Relaxed point defects in CuHg2InSe4 (I-42m)

Each is one defect in a periodic cell, named by the atoms that it adds and removes. Nearby atoms may have rearranged, and its site needn't be the most stable one. Unless it was free, the lattice is the bulk crystal's, which may come from another functional.

One Se vacancy (Cu6Hg12In6Se23), relaxed in r2SCAN+rVV10:
47
Lattice="2.9606 -8.8819 -6.049 2.9606 8.8819 -6.049 11.8425 23.685 0" pbc="T T T"
Se 7.423 4.574 -10.72
Se 13.233 16.388 -10.661
Hg 5.684 3.217 -9.348
Hg 8.875 11.813 -9.063
Hg 8.923 6.05 -9.011
Hg 11.744 14.882 -9.013
Hg 14.827 17.774 -9.01
Hg 14.79 23.614 -9.028
Se 10.139 16.339 -7.521
Se 13.418 25.272 -7.455
Se 4.414 -1.605 -7.443
Se 4.376 4.372 -7.417
Se 7.49 7.568 -7.4
Se 7.499 13.379 -7.414
Se 13.393 13.44 -7.422
Se 13.408 19.34 -7.397
Se 10.178 10.258 -7.301
In 6.172 0.043 -6.343
Cu 3.007 2.916 -6.052
Cu 8.95 14.819 -6.105
In 11.811 17.697 -6.088
Cu 3.005 -2.96 -6.04
In 5.939 5.983 -6.009
Cu 3.07 8.797 -6.033
In 5.987 11.762 -6.013
In 11.881 11.807 -6.036
In 11.853 23.728 -6.032
Cu 8.731 8.929 -5.828
Cu 9.299 21.062 -5.759
Se 4.543 1.525 -4.832
Se 7.502 4.345 -4.663
Se 10.282 13.382 -4.678
Se 13.419 16.121 -4.695
Se 7.522 16.2 -4.72
Se 13.442 22.135 -4.674
Se 13.455 27.987 -4.662
Se 4.493 7.574 -4.557
Se 10.277 19.271 -4.611
Se 7.166 10.121 -4.353
Hg 8.903 11.689 -3.168
Hg 3.065 0.072 -3.139
Hg 3.034 5.949 -3.115
Hg 8.735 17.764 -2.951
Hg 11.827 20.792 -3.028
Hg 5.127 9.505 -2.277
Se 7.419 13.269 -1.461
Se 1.453 1.351 -1.406
